Relaxed structures from a DFT study of an O vacancy near the interface of amorphous Al2O3 on amorphous In3GaZn2O8

They can include metastable forms and reference structures, such as a clean host or a free molecule. Learned potentials proposed many of the starting structures, and made any amorphous part.

A reaction's end (Al52Ga10HIn30O157Zn20, charge +1), relaxed in HSE06:
270
Lattice="11 0 0 0 11 0 0 0 26.1985" pbc="T T T"
O 0.328 10.028 0.213
O 7.537 9.426 0.264
In 8.239 3.488 0.397
O 5.419 7.112 0.359
In 2.574 3.704 0.633
Zn 3.62 0.31 0.742
Zn 6.907 0.198 0.761
O 9.193 5.162 0.98
Ga 5.71 5.275 0.97
O 6.051 3.219 1.095
In 3.431 7.43 1.104
O 1.301 7.679 1.139
In 9.388 9.067 1.099
O 3.856 5.182 1.392
In 0.078 5.976 1.416
Zn 0.074 2.365 1.62
O 9.202 2.231 1.696
O 3.275 9.647 1.732
O 3.312 2.007 1.893
Zn 1.339 9.707 1.956
O 1.042 3.944 2.266
O 5.867 0.126 2.4
O 9.47 7.447 2.397
O 0.884 0.767 2.591
O 8.872 10.476 2.593
In 5.391 2.124 2.729
O 6.505 5.725 2.66
Zn 8.446 5.701 2.704
O 3.937 7.239 3.131
Zn 4.143 5.144 3.405
Ga 10.336 0.063 3.528
Ga 2.375 1.528 3.481
Zn 8.895 2.686 3.534
O 0.58 6.469 3.601
O 0.251 9.409 3.627
In 4.261 9.433 3.57
O 7.176 1.942 3.937
O 9.431 4.485 4.003
O 4.764 3.477 4.137
Ga 10.21 7.698 4.107
O 6.14 8.936 4.178
In 7.267 10.701 4.157
O 3.545 0.33 4.288
In 0.656 4.406 4.306
Zn 2.328 7.065 4.278
O 10.041 1.466 4.627
In 6.434 6.902 4.557
O 2.687 5.236 4.824
O 1.786 2.562 4.892
O 8.536 7.134 4.989
O 2.936 8.673 5.201
Zn 1.183 9.466 5.377
In 6.308 2.872 5.602
O 8.82 10.182 5.608
O 6.853 4.985 5.654
O 10.834 8.081 5.883
Zn 4.34 0.517 6.045
O 6.364 0.517 6.013
In 8.954 4.974 6.046
O 5.166 6.914 6.225
In 3.094 3.891 6.261
O 0.103 4.85 6.271
In 9.145 1.052 6.509
Zn 1.157 1.589 6.54
O 4.515 2.403 6.619
O 8.094 2.954 6.774
In 8.883 8.406 6.83
O 1.151 10.648 6.851
Zn 0.359 6.563 7.065
In 3.879 8.215 7.077
Zn 5.852 5.458 7.297
O 10.59 2.047 7.503
O 9.324 6.404 7.634
O 4.347 10.251 7.574
O 2.117 2.821 7.782
O 1.774 7.749 7.851
O 7.175 8.778 7.951
In 6.447 10.788 8.027
O 4.162 4.712 8.088
Ga 0.894 9.454 8.195
O 8.359 0.577 8.453
In 4.01 2.534 8.722
O 10.154 9.111 8.757
In 7.771 2.799 8.875
O 5.96 1.724 9.007
O 6.784 4.889 8.956
In 0.351 3.017 9.128
O 4.402 7.938 9.14
Zn 8.638 5.606 9.271
O 9.418 3.856 9.741
In 3.915 10.028 9.749
Zn 2.2 7.523 9.821
In 6.538 8.066 9.78
O 1.795 9.633 9.798
O 3.315 0.997 9.922
In 4.758 5.297 10.048
O 6.02 10.063 10.247
In 9.262 0.159 10.259
O 10.919 1.308 10.344
Ga 10.09 8.093 10.342
O 1.747 3.841 10.413
O 8.459 7.2 10.44
O 0.458 6.947 10.642
Zn 1.584 0.459 10.653
O 4.551 3.323 10.738
O 7.959 1.752 10.945
Zn 5.937 1.87 11.043
O 3.166 6.378 11.055
O 5.961 6.589 11.226
O 9.793 9.547 11.53
Ga 2.909 2.938 11.608
In 1.354 5.42 11.878
O 3.629 9.487 11.923
In 9.188 3.035 11.963
O 2.135 1.406 12.294
Zn 7.809 6.496 12.258
Zn 5.501 10.329 12.267
In 4.444 7.5 12.373
O 10.818 4.044 12.499
O 5.483 1.126 12.747
O 7.917 4.608 12.719
O 2.861 4.249 12.872
O 6.06 8.705 13.009
O 10.072 1.445 13.322
Ga 9.889 9.008 13.329
Ga 0.894 1.484 13.615
O 8.563 7.739 13.569
In 2.481 9.488 13.675
O 0.595 8.463 13.771
O 0.837 5.769 13.994
O 3.331 7.556 14.044
Al 0.034 4.255 14.219
O 5.57 3.643 14.26
Al 7.263 4.14 14.278
Ga 5.994 1.72 14.405
O 7.748 2.432 14.525
Zn 3.801 4.331 14.465
O 1.405 0.009 14.591
In 7.111 8.897 14.736
O 1.043 2.922 14.753
O 9.415 9.997 14.861
Al 0.73 7.158 14.976
In 9.218 1.139 15.23
O 6.684 10.925 15.232
O 9.683 4.461 15.327
O 7.285 5.566 15.409
O 3.086 9.404 15.757
O 4.056 5.802 15.917
O 10.15 7.314 15.855
Al 3.624 7.651 15.883
Al 8.977 5.967 15.97
O 5.65 7.722 15.974
O 5.08 1.627 16.07
O 1.898 6.909 16.242
O 3.012 3.59 16.326
Al 9.77 9.012 16.348
Al 1.851 10.547 16.307
Al 5.761 5.891 16.418
Al 1.296 2.658 16.528
O 10.492 2.089 16.696
O 8.059 8.682 16.724
Al 5.963 0.305 16.828
Al 2.398 5.261 16.766
H 8.448 0.416 16.938
O 2.099 1.155 16.939
O 0.314 9.724 16.961
Al 4.5 2.958 17.066
O 0.735 4.343 17.1
Al 9.889 3.729 17.203
O 5.726 4.223 17.276
O 8.156 2.999 17.53
Al 6.518 8.282 17.53
O 5.436 9.809 17.532
O 8.958 5.294 17.609
O 6.662 6.416 17.943
O 3.84 7.705 17.927
Al 7.329 4.504 18.025
Al 8.134 1.437 18.235
O 2.571 10.247 18.259
Al 4.03 9.343 18.447
O 6.46 1 18.468
O 4.103 2.127 18.549
O 2.591 5.316 18.526
Al 0.856 9.606 18.711
Al 2.524 1.13 18.783
O 1.436 2.584 18.878
O 10.18 3.509 19.104
Al 1.123 4.379 19.09
Al 2.77 6.945 19.109
O 1.373 7.997 19.262
O 6.77 8.465 19.283
O 10.175 9.092 19.285
O 9.279 0.941 19.451
Al 10.87 1.9 19.531
O 0.072 5.762 19.477
O 0.742 0.231 19.565
Al 7.217 6.763 19.683
O 7.517 4.693 19.806
Al 5.102 1.541 19.893
Al 9.449 5.035 19.886
Al 10.656 7.433 19.931
O 8.921 6.796 20.036
O 4.484 9.34 20.186
Al 9.434 10.341 20.247
O 3.403 0.778 20.43
Al 6.277 9.678 20.482
O 3.488 6.726 20.721
O 5.915 2.829 20.931
O 1.802 4.304 20.941
O 5.992 6.319 20.901
O 7.958 9.976 21.016
O 5.892 0.39 21.052
O 0.362 1.917 21.288
Al 6.21 4.576 21.256
Al 0.835 0.206 21.461
O 1.873 9.778 21.5
Al 3.591 10.26 21.458
O 9.83 4.629 21.596
Al 2.901 5.427 21.729
O 0.077 7.417 21.662
Al 4.886 7.45 21.762
O 10.287 10.456 21.768
Al 1.31 3.084 22.098
O 6.134 8.744 22.072
Al 6.582 1.647 22.206
O 4.335 4.523 22.279
Al 1.605 8.135 22.406
Al 0.063 5.74 22.506
O 3.51 8.449 22.6
O 8.193 2.31 22.673
Al 7.585 9.546 22.673
O 7.174 4.822 22.8
O 1.839 6.308 22.835
O 2.691 2.365 22.991
Al 8.838 4.132 22.979
O 4.012 10.95 23.144
O 0.599 4.043 23.345
O 0.978 0.377 23.407
Al 10.414 9.995 23.447
O 7.035 0.075 23.475
Al 4.121 3.264 23.47
O 8.963 8.882 23.525
O 5.559 2.236 23.621
O 5.051 6.721 23.556
O 9.734 5.848 23.741
Al 2.627 0.789 23.806
O 0.693 8.795 23.884
Al 6.455 5.796 24.105
Al 8.583 1.55 24.244
Al 4.076 8.061 24.22
Al 5.413 10.909 24.26
Al 9.191 7.339 24.428
O 9.824 0.324 24.583
O 9.348 3.334 24.614
O 7.465 7.112 24.785
O 5.339 9.198 24.809
Al 0.079 3.788 24.98
O 3.986 3.32 25.253
O 2.769 8.008 25.348
Al 0.541 0.55 25.352
O 6.409 4.63 25.44
O 2.365 0.49 25.483
Al 5.686 2.593 25.538
O 7.447 1.794 25.599
Al 0.958 8.373 25.633
O 5.188 0.772 25.806
O 10.205 7.726 25.807
Al 6.493 8.238 25.769
O 0.511 2.273 25.856
O 1.001 4.899 25.983

A reaction's end (Al52Ga10HIn30O157Zn20, charge +1), relaxed in HSE06:
270
Lattice="11 0 0 0 11 0 0 0 26.1985" pbc="T T T"
O 0.344 10.097 0.201
O 7.553 9.498 0.26
In 8.254 3.543 0.411
O 5.428 7.182 0.366
Zn 3.624 0.348 0.735
In 2.572 3.746 0.657
Zn 6.931 0.264 0.77
O 9.195 5.214 1.004
Ga 5.716 5.34 0.986
O 6.071 3.272 1.108
In 3.428 7.479 1.093
O 1.3 7.736 1.116
In 9.397 9.113 1.093
O 3.861 5.231 1.399
In 0.078 6.033 1.402
Zn 0.072 2.386 1.607
O 9.201 2.256 1.698
O 3.281 9.684 1.731
O 3.32 2.03 1.905
Zn 1.343 9.748 1.951
O 1.045 3.961 2.257
O 5.878 0.158 2.4
O 9.475 7.493 2.394
O 0.882 0.792 2.583
O 8.876 10.501 2.598
In 5.406 2.155 2.725
Zn 8.447 5.744 2.73
O 6.503 5.768 2.677
O 3.902 7.266 3.131
Zn 4.131 5.158 3.409
Ga 10.347 0.079 3.524
Ga 2.377 1.539 3.481
Zn 8.891 2.683 3.543
O 0.572 6.484 3.59
O 0.265 9.431 3.639
In 4.234 9.427 3.591
O 7.174 1.947 3.96
O 9.424 4.486 4.002
O 4.759 3.49 4.135
Ga 10.206 7.72 4.111
O 6.122 8.932 4.171
In 7.248 10.697 4.15
O 3.498 0.309 4.307
In 0.646 4.418 4.29
Zn 2.313 7.071 4.296
O 10.037 1.458 4.643
In 6.421 6.909 4.589
O 2.677 5.238 4.828
O 1.765 2.562 4.891
O 8.53 7.127 4.983
O 2.934 8.659 5.245
Zn 1.182 9.465 5.395
In 6.279 2.865 5.615
O 8.781 10.15 5.617
O 6.838 4.979 5.662
O 10.826 8.072 5.889
O 6.317 0.482 6.003
In 8.942 4.942 6.043
Zn 4.302 0.5 6.058
In 3.041 3.884 6.274
O 0.102 4.824 6.263
O 5.169 6.93 6.278
In 9.108 1.02 6.502
Zn 1.126 1.563 6.524
O 4.474 2.394 6.61
O 8.077 2.92 6.769
In 8.861 8.375 6.842
O 1.168 10.621 6.89
Zn 0.347 6.538 7.06
In 3.856 8.209 7.137
Zn 5.827 5.432 7.307
O 10.567 1.969 7.517
O 9.315 6.365 7.627
O 4.293 10.262 7.63
O 2.078 2.782 7.786
O 1.76 7.704 7.884
O 7.152 8.727 7.99
In 6.413 10.727 8.009
O 4.112 4.696 8.083
Ga 0.899 9.41 8.216
O 8.322 0.527 8.441
In 3.958 2.479 8.711
O 10.15 9.045 8.745
In 7.746 2.733 8.879
O 6.768 4.766 8.915
O 5.91 1.661 8.955
In 0.291 2.923 9.154
Zn 8.597 5.516 9.23
O 4.331 7.962 9.223
O 9.388 3.783 9.753
O 1.78 9.588 9.839
In 3.903 10.06 9.833
Zn 2.208 7.447 9.859
In 6.501 8.068 9.854
O 3.201 1.031 10.045
In 4.721 5.173 10.047
In 9.185 0.034 10.244
Ga 10.087 7.958 10.285
O 6.017 10.088 10.257
O 10.804 1.234 10.401
O 8.431 7.118 10.383
O 1.704 3.657 10.456
Zn 1.441 0.345 10.71
O 4.526 3.226 10.713
O 0.458 6.826 10.657
O 7.921 1.639 10.961
Zn 5.912 1.719 10.96
O 3.134 6.26 11.122
O 5.931 6.442 11.139
O 9.795 9.405 11.486
Ga 2.901 2.652 11.575
In 1.347 5.215 11.896
O 3.692 9.427 11.949
In 9.158 2.867 12.062
Zn 7.784 6.324 12.134
In 4.46 7.414 12.333
O 2.001 1.197 12.387
Zn 5.573 10.24 12.5
O 5.239 1.115 12.642
O 10.762 3.954 12.62
O 7.858 4.476 12.674
O 6.249 8.459 12.725
O 2.806 3.966 12.87
Ga 9.919 8.749 13.229
O 9.976 1.346 13.481
O 8.675 7.398 13.496
In 2.424 9.445 13.564
Ga 0.794 1.353 13.747
O 0.645 8.276 13.712
O 0.999 5.566 14.137
O 3.42 7.634 14.07
Ga 5.816 1.815 14.219
Al 7.213 4.08 14.241
O 7.593 2.327 14.347
O 5.483 3.69 14.295
Al 0.062 4.112 14.339
Zn 3.655 4.229 14.488
In 7.219 8.579 14.568
O 6.174 10.434 14.627
O 1.354 10.826 14.633
O 9.325 9.708 14.698
O 0.988 2.746 14.931
Al 0.781 7.034 14.989
In 8.926 0.901 15.303
O 9.682 4.304 15.422
O 7.297 5.485 15.393
O 3.426 9.661 15.679
O 4.967 1.397 15.871
O 4.075 5.749 15.921
O 10.2 7.179 15.853
Al 3.736 7.588 15.868
O 5.676 7.644 15.915
Al 4.964 10.608 15.852
Al 8.99 5.854 15.988
O 1.997 6.997 16.241
Al 9.797 8.907 16.259
Al 1.886 10.521 16.319
O 3.082 3.542 16.404
Al 5.785 5.757 16.427
O 8.089 8.535 16.641
Al 1.379 2.662 16.731
Al 2.443 5.267 16.791
O 2.225 1.12 16.915
O 0.366 9.623 16.897
Al 4.561 2.742 17.026
O 0.794 4.425 17.081
O 10.696 2.066 17.243
Al 9.921 3.688 17.311
O 5.766 4.06 17.262
O 5.457 9.845 17.363
Al 6.544 8.239 17.456
O 8.915 5.217 17.643
O 8.175 2.869 17.669
O 6.614 6.365 17.94
O 3.915 7.735 17.898
Al 8.333 1.17 17.978
H 6.387 10.88 18.042
Al 7.333 4.361 18.108
O 2.627 10.18 18.165
Al 4.122 9.366 18.429
O 4.316 1.855 18.549
O 2.638 5.374 18.542
O 6.963 0.278 18.727
Al 0.885 9.594 18.668
Al 2.55 1.069 18.771
O 1.653 2.674 18.789
Al 1.152 4.446 19.122
Al 2.824 6.998 19.106
Al 10.95 1.919 19.224
O 10.311 3.617 19.172
O 6.736 8.507 19.205
O 9.421 0.914 19.325
O 1.421 8.027 19.267
O 10.217 9.136 19.27
O 0.891 0.271 19.419
O 0.096 5.849 19.469
Al 7.211 6.816 19.643
O 7.527 4.693 19.858
Al 9.478 5.095 19.889
Al 10.665 7.491 19.928
O 8.917 6.85 19.981
O 4.544 9.583 20.105
Al 4.821 1.687 20.228
Al 9.472 10.405 20.213
Al 6.384 9.941 20.29
O 3.236 0.878 20.585
O 3.548 6.819 20.721
O 1.842 4.392 20.937
O 6.038 6.392 20.909
O 5.8 2.962 21.024
O 7.999 10.107 21.008
O 5.844 0.545 21.121
O 0.457 1.985 21.11
Al 0.939 0.301 21.346
Al 6.252 4.672 21.294
O 1.893 9.803 21.456
Al 3.623 10.247 21.521
O 9.834 4.731 21.606
Al 2.922 5.53 21.739
O 0.057 7.49 21.66
O 10.382 10.544 21.687
Al 4.964 7.534 21.772
Al 1.31 3.134 22.046
O 6.137 8.882 21.972
Al 6.59 1.752 22.262
O 4.33 4.659 22.36
Al 1.588 8.216 22.382
Al 0.07 5.817 22.505
O 3.557 8.549 22.573
Al 7.568 9.64 22.631
O 8.199 2.413 22.683
O 7.194 4.913 22.835
O 1.843 6.41 22.824
O 2.712 2.473 22.99
Al 8.862 4.232 22.999
O 4.027 0.025 23.166
O 0.601 4.095 23.315
O 1.01 0.476 23.353
Al 10.445 10.104 23.371
O 7.041 0.169 23.474
Al 4.118 3.378 23.518
O 8.975 8.985 23.468
O 5.099 6.841 23.557
O 5.558 2.337 23.662
O 9.751 5.935 23.749
Al 2.643 0.89 23.789
O 0.702 8.892 23.861
Al 6.472 5.883 24.136
Al 8.607 1.635 24.244
Al 4.091 8.161 24.211
Al 5.429 10.99 24.275
Al 9.204 7.45 24.391
O 9.854 0.407 24.539
O 9.367 3.413 24.624
O 7.488 7.203 24.789
O 5.357 9.279 24.812
Al 0.108 3.842 24.964
Al 0.561 0.609 25.326
O 3.985 3.384 25.296
O 2.777 8.084 25.328
O 2.381 0.555 25.463
O 6.408 4.713 25.462
O 7.465 1.863 25.599
Al 5.693 2.657 25.561
Al 0.962 8.454 25.612
O 5.205 0.839 25.826
O 0.526 2.328 25.847
O 10.211 7.811 25.783
Al 6.503 8.312 25.776
O 1.012 4.955 25.979
